Relaxed structures from a DFT study of interstitial H in amorphous InGaZnO4 of low density (5.24 g/cm³)

They can include metastable forms and reference structures, such as a clean host or a free molecule. Learned potentials proposed many of the starting structures, and made any amorphous part.

A periodic cell (Ga24HIn24O96Zn24, charge -1), relaxed in r2SCAN:
169
Lattice="13.1051 0 0 0 13.1051 0 0 0 13.1051" pbc="T T T"
Zn 5.027 1.691 0.125
Ga 9.753 7.583 0.12
O 5.72 12.626 0.069
O 5.152 4.056 0.282
O 1.315 5.432 0.251
O 0.269 10.467 0.251
O 11.461 8.187 0.354
O 9.381 5.828 0.495
Zn 7.582 10.091 0.535
In 2.542 7.095 0.59
O 5.676 9.46 0.576
Ga 4.689 11.056 0.583
Zn 12.436 12.082 0.701
O 3.216 1.265 0.77
O 2.875 11.275 0.86
O 10.797 13.077 0.963
O 6.633 6.64 1.098
O 8.771 8.72 1.204
O 8.112 11.816 1.325
O 6.353 1.942 1.56
O 10.254 3.258 1.626
Ga 0.552 4.448 1.64
In 1.524 0.813 1.838
O 0.417 2.614 1.842
O 12.125 5.529 1.806
Ga 8.12 5.937 1.836
Zn 5.524 8 1.859
Ga 5.628 3.651 1.979
O 1.358 8.27 2.013
Zn 1.439 10.355 2.014
In 12.551 7.547 2.071
In 6.517 12.976 2.229
O 3.814 6.993 2.254
Ga 9.557 12.643 2.267
Zn 11.736 2.124 2.384
In 8.454 2.619 2.429
O 7.288 4.359 2.454
O 5.087 11.443 2.487
O 0.316 12.143 2.503
Zn 9.903 9.335 2.566
O 8.302 0.704 3.092
In 10.755 4.782 3.224
O 1.383 5.044 3.227
O 9.134 6.241 3.344
O 4.463 3.78 3.363
O 11.385 8.523 3.441
O 10.152 11.211 3.372
Zn 3.308 5.37 3.455
O 2.491 0.636 3.649
O 10.952 0.819 3.564
O 2.544 10.256 3.647
In 3.278 8.362 3.837
O 5.566 8.579 3.789
In 3.667 12.08 3.949
O 5.388 0.567 4.082
Zn 5.888 10.417 4.078
In 12.158 12.321 4.146
O 12.09 3.353 4.154
O 9.229 3.484 4.217
O 7.335 11.619 4.27
O 8.707 8.911 4.387
Ga 0.476 4.308 4.685
Zn 8.134 4.976 4.697
Ga 8.886 10.745 4.69
O 11.725 5.968 4.786
In 4.666 2.367 4.933
Zn 7.036 7.935 4.923
Zn 10.443 2.068 5.034
O 3.36 6.649 4.962
In 10.311 7.542 4.997
Ga 1.766 1.308 5.208
O 1.927 3.14 5.205
In 7.135 0.357 5.372
O 6.691 6.042 5.382
O 4.53 10.953 5.487
O 0.268 0.404 5.557
O 6.605 2.359 5.976
Zn 4.796 5.925 5.969
O 11.598 11.672 5.985
O 9.042 0.868 6.09
O 3.335 1.032 6.17
O 9.354 5.94 6.155
O 4.283 3.991 6.337
O 0.431 4.714 6.53
In 11.26 4.916 6.548
O 8.903 11.009 6.48
O 10.515 3.039 6.751
Ga 2.41 4.004 6.868
O 7.382 8.354 6.932
O 10.495 8.617 6.932
Zn 10.038 12.521 6.892
O 6.28 12.624 7.141
Ga 4.831 11.47 7.19
Ga 12.871 12.607 7.162
In 7.684 6.225 7.385
Ga 8.848 9.419 7.398
In 8.667 2.497 7.486
Zn 5.715 3.315 7.485
O 2.597 5.576 7.811
O 5.414 6.532 7.831
O 0.317 10.938 7.833
In 12.218 9.325 7.924
Ga 2.854 0.913 7.966
O 7.397 4.199 8.091
Zn 0.588 5.945 8.14
O 11.328 0.05 8.203
Zn 5.667 8.387 8.178
O 1.117 0.288 8.31
O 2.353 2.746 8.306
O 0.536 7.867 8.258
O 5.21 10.171 8.434
O 3.716 12.406 8.38
O 11.544 5.715 8.451
O 5.01 1.814 8.633
Ga 6.3 0.444 8.711
O 7.92 1.187 8.947
Ga 3.972 5.934 8.941
O 8.434 10.097 9.041
O 12.446 2.859 9.1
O 8.636 6.71 9.226
Ga 11.352 1.423 9.369
Zn 1.216 11.701 9.372
O 9.843 2.629 9.496
Ga 1.069 3.213 9.559
Zn 11.077 4.164 9.62
O 4.852 4.509 9.737
O 3.507 7.53 9.753
O 11.155 9.089 9.79
Zn 6.655 10.43 9.796
In 10.735 7.037 9.885
Zn 6.953 4.638 9.961
O 0.967 5.011 9.971
In 1.499 8.042 10.107
Zn 4.173 11.852 10.206
O 6.099 12.41 10.192
Ga 5.038 2.748 10.263
O 6.296 8.449 10.259
O 0.823 10.054 10.506
Ga 8.448 2.036 10.678
Ga 7.693 7.346 10.677
O 6.813 2.902 10.838
In 9.496 10.127 10.761
O 2.345 12.324 10.878
O 12.875 7.395 11.147
O 11.496 0.956 11.16
O 1.192 2.325 11.158
O 10.9 5.362 11.157
O 4.33 1.609 11.425
O 6.974 5.849 11.437
O 9.213 8.064 11.497
In 4.523 8.464 11.45
O 4.27 10.53 11.634
O 8.49 0.454 11.691
O 7.653 10.709 11.702
In 13.01 5.367 11.75
In 12.306 9.385 11.866
O 10.88 11.024 11.924
Ga 7.036 12.454 11.876
In 2.444 0.933 11.996
H 9.181 3.064 11.996
Ga 12.737 1.921 12.14
O 2.379 8.489 12.131
In 2.069 10.617 12.166
Zn 10.269 12.907 12.201
O 4.346 6.751 12.556
O 12.214 3.588 12.654
Zn 10.257 4.137 12.827
Ga 5.768 5.673 12.841
O 0.48 0.513 13.067

A periodic cell (Ga24HIn24O96Zn24, charge -1), relaxed in HSE06:
169
Lattice="13.1051 0 0 0 13.1051 0 0 0 13.1051" pbc="T T T"
O 5.714 12.61 0.048
Zn 4.979 1.837 0.112
Ga 9.723 7.589 0.112
O 0.267 10.487 0.21
O 5.134 4.057 0.321
O 1.337 5.441 0.274
O 11.418 8.205 0.335
O 9.37 5.835 0.487
Zn 7.551 10.072 0.51
In 2.517 7.138 0.601
O 5.65 9.454 0.56
Ga 4.687 11.062 0.564
O 3.203 1.264 0.75
Zn 12.457 12.095 0.714
O 2.878 11.259 0.841
O 10.766 12.995 0.945
O 6.602 6.593 1.146
O 8.74 8.71 1.199
O 8.044 11.788 1.317
O 6.323 1.954 1.55
O 10.279 3.297 1.644
Ga 0.589 4.49 1.684
In 1.524 0.852 1.832
O 12.151 5.553 1.834
Ga 8.123 5.92 1.834
Zn 5.511 8.001 1.847
O 0.444 2.656 1.857
O 1.29 8.299 1.938
Ga 5.652 3.658 2.013
In 12.511 7.581 2.038
Zn 1.452 10.348 2
Ga 9.498 12.586 2.204
In 6.482 13.015 2.183
O 3.772 7.073 2.28
Zn 11.769 2.197 2.437
In 8.508 2.621 2.446
O 7.323 4.33 2.451
O 5.086 11.462 2.473
O 0.325 12.165 2.503
Zn 9.855 9.322 2.583
O 8.305 0.703 3.013
In 10.772 4.822 3.242
O 1.41 5.062 3.271
O 9.133 6.245 3.336
O 4.47 3.815 3.375
O 11.353 8.51 3.428
O 10.125 11.217 3.352
Zn 3.325 5.431 3.467
O 2.491 0.64 3.633
O 10.975 0.877 3.574
O 2.563 10.254 3.643
O 5.603 8.618 3.787
In 3.369 8.417 3.907
In 3.665 12.087 3.926
O 5.371 0.567 4.056
Zn 5.908 10.468 4.057
In 12.146 12.367 4.114
O 12.107 3.41 4.165
O 9.257 3.505 4.218
O 7.359 11.652 4.294
O 8.716 8.928 4.413
Ga 0.5 4.323 4.715
Zn 8.153 4.99 4.697
Ga 8.9 10.768 4.703
O 11.71 5.998 4.815
In 4.645 2.365 4.904
Zn 7.045 7.935 4.93
O 3.411 6.698 4.988
In 10.316 7.561 5.014
Zn 10.435 2.083 5.051
Ga 1.761 1.297 5.192
O 1.913 3.126 5.236
In 7.111 0.38 5.363
O 6.696 6.041 5.387
O 0.284 0.374 5.546
O 4.531 10.976 5.47
O 6.563 2.367 5.882
O 11.551 11.724 5.929
Zn 4.806 5.9 5.996
O 9.007 0.905 6.103
O 3.321 1.024 6.157
O 9.352 5.956 6.162
O 4.283 3.971 6.337
O 0.426 4.723 6.546
O 8.91 11.003 6.492
In 11.261 4.931 6.55
O 10.527 3.059 6.761
Ga 2.435 3.963 6.892
O 7.394 8.335 6.941
O 10.503 8.615 6.942
Zn 10.007 12.545 6.886
O 6.288 12.637 7.132
Ga 12.828 12.573 7.132
Ga 4.843 11.482 7.175
Zn 5.754 3.276 7.436
In 7.677 6.207 7.375
Ga 8.852 9.411 7.389
In 8.726 2.497 7.546
O 2.614 5.528 7.838
O 5.421 6.524 7.846
O 0.224 10.905 7.829
Ga 2.797 0.862 7.931
In 12.222 9.245 7.973
O 7.418 4.175 8.071
O 11.311 0.054 8.191
Zn 0.608 5.926 8.154
Zn 5.679 8.384 8.179
O 1.087 0.225 8.282
O 2.349 2.692 8.312
O 0.572 7.842 8.287
O 5.227 10.175 8.403
O 3.726 12.413 8.363
O 11.517 5.709 8.454
O 5.084 1.824 8.625
Ga 6.334 0.439 8.709
O 7.958 1.168 8.957
Ga 3.986 5.92 8.956
O 8.44 10.055 9.042
O 12.463 2.825 9.104
O 8.568 6.648 9.25
Ga 11.364 1.401 9.377
Zn 1.162 11.669 9.365
O 9.866 2.619 9.526
Ga 1.079 3.188 9.568
Zn 11.13 4.146 9.638
O 4.862 4.509 9.763
O 3.511 7.503 9.779
O 11.148 8.985 9.813
Zn 6.659 10.43 9.786
In 10.638 6.979 9.87
Zn 6.957 4.632 9.96
O 0.951 4.977 9.978
In 1.524 8.034 10.132
Ga 5.062 2.743 10.241
Zn 4.169 11.856 10.189
O 6.107 12.407 10.18
O 6.271 8.453 10.265
O 0.828 10.035 10.494
Ga 8.461 2.02 10.698
Ga 7.64 7.334 10.69
O 6.835 2.897 10.833
In 9.489 10.08 10.752
O 2.334 12.319 10.865
O 11.516 0.934 11.16
O 1.203 2.295 11.154
O 10.931 5.373 11.157
O 12.98 7.396 11.241
O 4.311 1.649 11.414
O 6.932 5.845 11.455
O 9.163 8.043 11.492
In 4.517 8.469 11.467
O 4.27 10.533 11.61
O 8.491 0.437 11.696
O 7.662 10.704 11.684
In 13.039 5.371 11.766
O 10.89 10.995 11.84
In 12.317 9.366 11.864
Ga 7.032 12.443 11.871
In 2.453 0.914 11.987
H 9.187 3.047 12.019
Ga 12.745 1.92 12.131
O 2.415 8.517 12.136
In 2.07 10.622 12.152
Zn 10.281 12.868 12.171
O 12.22 3.588 12.615
O 4.34 6.778 12.604
Zn 10.275 4.14 12.838
Ga 5.738 5.67 12.859
O 0.481 0.538 13.086

A periodic cell (Ga24HIn24O96Zn24, charge -1), relaxed in r2SCAN:
169
Lattice="13.1051 0 0 0 13.1051 0 0 0 13.1051" pbc="T T T"
O 5.707 12.611 0.05
Zn 4.971 1.941 0.145
Zn 10.682 4.537 0.125
Ga 9.701 7.659 0.096
O 5.181 4.092 0.312
O 1.272 5.432 0.296
O 11.452 8.127 0.35
O 0.282 10.434 0.25
O 9.332 5.903 0.524
Zn 7.633 10.144 0.465
In 2.509 7.097 0.613
O 5.706 9.47 0.558
Ga 4.691 11.045 0.56
Zn 12.372 12.042 0.613
O 3.189 1.336 0.745
O 2.878 11.294 0.854
O 10.793 0.109 1.001
O 6.602 6.625 1.176
O 8.738 8.75 1.225
O 8.141 11.876 1.294
O 6.337 2.008 1.582
O 10.189 3.223 1.595
Ga 0.469 4.319 1.592
O 11.993 5.399 1.749
In 1.503 0.757 1.798
Zn 5.496 8.028 1.847
O 0.303 2.496 1.916
Ga 8.12 5.978 1.896
Ga 5.626 3.74 2.037
In 12.51 7.442 2.049
O 1.291 8.226 2.016
Zn 1.388 10.326 1.993
Zn 11.579 1.846 2.084
In 6.479 13.007 2.138
O 3.782 7 2.27
Ga 9.545 12.654 2.333
In 8.396 2.613 2.459
O 7.287 4.394 2.539
O 5.103 11.44 2.473
O 0.251 12.119 2.458
Zn 9.886 9.314 2.603
O 8.223 0.694 3.118
O 1.258 5.003 3.194
In 10.754 4.655 3.331
O 4.407 3.804 3.37
Zn 3.185 5.366 3.447
O 9.177 6.191 3.386
O 11.37 8.437 3.427
O 10.137 11.18 3.397
O 10.885 0.761 3.55
O 2.475 0.616 3.611
O 2.52 10.245 3.602
O 5.55 8.572 3.786
In 3.271 8.365 3.853
In 3.655 12.062 3.91
O 5.373 0.564 4.046
Zn 5.907 10.41 4.045
In 12.142 12.295 4.137
O 12.053 3.273 4.277
O 9.195 3.417 4.263
O 7.374 11.553 4.308
O 8.728 8.88 4.416
Ga 0.394 4.321 4.727
Zn 8.106 4.945 4.694
O 11.754 5.887 4.836
Ga 8.92 10.706 4.78
In 4.658 2.355 4.912
Zn 7.024 7.92 4.906
O 3.297 6.636 4.958
In 10.32 7.477 4.998
Zn 10.538 2.039 5.06
Ga 1.745 1.328 5.153
O 1.884 3.164 5.193
In 7.159 0.341 5.273
O 6.666 6.019 5.357
O 4.496 10.903 5.443
O 0.27 0.388 5.521
Zn 4.764 5.93 5.94
O 9.066 0.814 6.024
O 6.624 2.354 5.955
O 11.573 11.671 5.984
O 3.315 1.049 6.127
O 9.348 5.898 6.168
O 4.269 3.978 6.302
O 0.4 4.692 6.599
O 8.922 10.945 6.59
In 11.238 4.901 6.662
O 10.473 3.019 6.824
Ga 2.398 3.999 6.851
O 7.357 8.308 6.884
O 10.508 8.549 6.929
Zn 10.018 12.507 6.969
O 6.27 12.611 7.032
Ga 4.848 11.437 7.127
Ga 12.872 12.616 7.135
In 8.535 2.512 7.252
In 7.653 6.205 7.369
Ga 8.846 9.307 7.423
Zn 5.678 3.358 7.476
O 2.615 5.574 7.78
O 5.384 6.556 7.79
O 0.278 10.945 7.842
Ga 2.857 0.911 7.928
In 12.204 9.311 7.923
O 7.372 4.18 8.04
O 11.375 0.184 8.114
Zn 0.615 5.957 8.146
O 0.544 7.87 8.241
Zn 5.675 8.397 8.177
O 1.149 0.26 8.283
O 2.33 2.733 8.271
O 3.827 12.466 8.341
O 5.235 10.195 8.43
Ga 6.189 0.405 8.608
O 5.012 1.86 8.626
O 11.487 5.724 8.57
O 7.852 1.152 8.733
Ga 3.975 5.947 8.926
O 12.389 2.897 9.192
O 8.369 9.547 9.157
O 8.557 6.503 9.289
Ga 11.301 1.438 9.396
Zn 1.177 11.707 9.382
Ga 1.052 3.188 9.525
H 9.685 12.113 9.619
O 9.796 2.611 9.678
Zn 10.995 4.177 9.732
O 4.921 4.563 9.714
O 3.468 7.521 9.754
O 11.187 9.147 9.816
Zn 6.704 10.372 9.839
O 1.032 4.992 9.94
Zn 7.108 4.747 9.958
In 10.701 7.072 10.008
In 1.478 8.083 10.1
Zn 4.2 11.758 10.137
O 6.121 12.42 10.144
Ga 5.113 2.819 10.245
O 6.209 8.431 10.268
Ga 8.292 1.835 10.401
O 0.805 10.08 10.52
In 9.64 10.562 10.483
Ga 7.713 7.461 10.641
O 6.914 2.973 10.795
O 2.393 12.315 10.835
O 1.228 2.28 11.109
O 12.86 7.395 11.124
O 11.496 0.951 11.187
O 10.952 5.344 11.306
O 4.386 1.716 11.433
O 6.981 5.945 11.466
O 9.268 8.064 11.458
In 4.48 8.432 11.461
O 4.26 10.508 11.621
O 7.715 10.766 11.646
O 8.422 0.574 11.743
In 0.003 5.37 11.698
In 12.253 9.386 11.889
Ga 7.013 12.472 11.852
In 2.521 0.918 11.954
Ga 12.79 1.889 12.106
O 2.352 8.485 12.139
O 10.875 11.031 12.135
In 2.064 10.628 12.163
Zn 10.218 12.944 12.223
O 4.32 6.743 12.6
O 12.392 3.575 12.738
Ga 5.792 5.719 12.844
O 0.504 0.458 13.019

A periodic cell (Ga24HIn24O96Zn24, charge -1), relaxed in HSE06:
169
Lattice="13.1051 0 0 0 13.1051 0 0 0 13.1051" pbc="T T T"
O 5.716 12.59 0.035
Zn 10.681 4.532 0.12
Ga 9.69 7.664 0.091
Zn 4.925 2.017 0.154
O 0.283 10.459 0.221
O 1.277 5.438 0.311
O 11.435 8.138 0.332
O 5.147 4.122 0.357
O 9.335 5.91 0.528
Zn 7.64 10.157 0.46
In 2.493 7.122 0.623
O 5.728 9.493 0.585
Ga 4.703 11.041 0.558
Zn 12.406 12.068 0.631
O 3.178 1.314 0.736
O 2.893 11.239 0.839
O 10.795 0.092 0.996
O 6.594 6.611 1.213
O 8.743 8.758 1.216
O 8.129 11.889 1.293
O 6.319 2.024 1.576
O 10.186 3.234 1.597
Ga 0.487 4.349 1.629
In 1.5 0.798 1.804
O 12.004 5.409 1.764
Zn 5.491 8.036 1.843
O 0.307 2.526 1.908
Ga 8.127 5.969 1.894
In 12.481 7.458 2.021
O 1.238 8.238 1.954
Zn 1.403 10.31 1.982
Zn 11.578 1.871 2.09
Ga 5.632 3.747 2.066
In 6.476 13.035 2.11
O 3.751 7.058 2.29
Ga 9.539 12.653 2.318
In 8.408 2.622 2.463
O 7.301 4.385 2.533
O 5.101 11.483 2.472
O 0.27 12.14 2.466
Zn 9.875 9.315 2.612
O 8.223 0.708 3.083
O 1.267 5.005 3.232
In 10.76 4.671 3.335
O 4.419 3.823 3.399
O 9.182 6.191 3.379
O 11.358 8.419 3.419
O 10.131 11.188 3.384
O 10.888 0.774 3.541
Zn 3.187 5.405 3.465
O 2.478 0.618 3.605
O 2.539 10.236 3.605
O 5.576 8.604 3.793
In 3.344 8.401 3.906
In 3.649 12.067 3.898
O 5.383 0.583 4.046
Zn 5.915 10.453 4.028
In 12.148 12.326 4.122
O 12.051 3.287 4.261
O 9.202 3.432 4.251
O 7.397 11.566 4.321
O 8.743 8.888 4.428
Zn 8.127 4.967 4.696
Ga 0.381 4.324 4.752
Ga 8.939 10.716 4.781
In 4.675 2.356 4.917
O 11.734 5.884 4.854
Zn 7.038 7.921 4.91
O 3.334 6.671 4.976
In 10.33 7.484 5.003
Ga 1.75 1.325 5.149
Zn 10.531 2.057 5.053
O 1.856 3.158 5.222
In 7.152 0.34 5.269
O 6.673 6.022 5.363
O 4.496 10.933 5.435
O 0.291 0.368 5.516
O 11.558 11.704 5.946
O 9.05 0.822 6.012
O 6.624 2.346 5.952
Zn 4.776 5.912 5.953
O 3.313 1.06 6.124
O 9.345 5.922 6.171
O 4.271 3.959 6.306
O 0.365 4.691 6.613
O 8.937 10.937 6.589
In 11.218 4.915 6.677
O 10.442 3.044 6.817
Ga 2.412 3.961 6.864
O 7.372 8.295 6.889
O 10.52 8.555 6.919
Zn 10.009 12.52 6.961
O 6.273 12.616 7.031
Ga 4.855 11.442 7.124
Ga 12.852 12.595 7.119
In 8.522 2.508 7.236
In 7.652 6.195 7.368
Ga 8.856 9.303 7.415
Zn 5.683 3.345 7.484
O 2.617 5.531 7.786
O 5.379 6.556 7.793
O 0.219 10.923 7.842
Ga 2.829 0.877 7.91
In 12.205 9.263 7.945
O 7.38 4.173 8.021
O 11.373 0.194 8.102
Zn 0.627 5.94 8.145
Zn 5.703 8.397 8.167
O 1.139 0.213 8.265
O 2.319 2.697 8.275
O 0.555 7.851 8.256
O 3.822 12.46 8.33
O 5.244 10.194 8.414
Ga 6.212 0.404 8.607
O 5.044 1.854 8.64
O 11.444 5.726 8.581
O 7.869 1.159 8.729
Ga 3.978 5.933 8.919
O 8.372 9.532 9.146
O 12.394 2.88 9.199
O 8.505 6.459 9.306
Ga 11.306 1.426 9.401
Zn 1.151 11.684 9.379
Ga 1.052 3.177 9.532
H 9.698 12.086 9.575
O 9.817 2.597 9.714
Zn 11.01 4.165 9.743
O 4.927 4.552 9.701
O 3.442 7.482 9.766
O 11.18 9.104 9.819
Zn 6.707 10.358 9.84
O 1.017 4.975 9.95
Zn 7.118 4.746 9.961
In 10.682 7.05 10.034
In 1.466 8.068 10.115
Zn 4.2 11.753 10.129
O 6.12 12.42 10.136
Ga 5.128 2.815 10.243
O 6.198 8.419 10.266
Ga 8.302 1.831 10.401
O 0.808 10.062 10.516
In 9.642 10.55 10.453
Ga 7.685 7.437 10.654
O 6.928 2.971 10.792
O 2.393 12.304 10.841
O 1.235 2.259 11.103
O 11.522 0.921 11.18
O 12.873 7.388 11.151
O 10.965 5.346 11.311
O 4.361 1.76 11.443
In 4.456 8.415 11.429
O 6.947 5.939 11.489
O 9.246 8.024 11.451
O 4.261 10.479 11.598
O 7.726 10.765 11.627
O 8.427 0.557 11.726
In 0.012 5.365 11.711
Ga 7.018 12.463 11.839
In 2.523 0.906 11.948
In 12.253 9.39 11.889
Ga 12.795 1.888 12.094
O 2.35 8.478 12.128
O 10.857 11.002 12.093
In 2.072 10.612 12.152
Zn 10.23 12.924 12.215
O 4.326 6.79 12.647
O 12.383 3.57 12.704
Ga 5.774 5.735 12.874
O 0.513 0.484 13.034
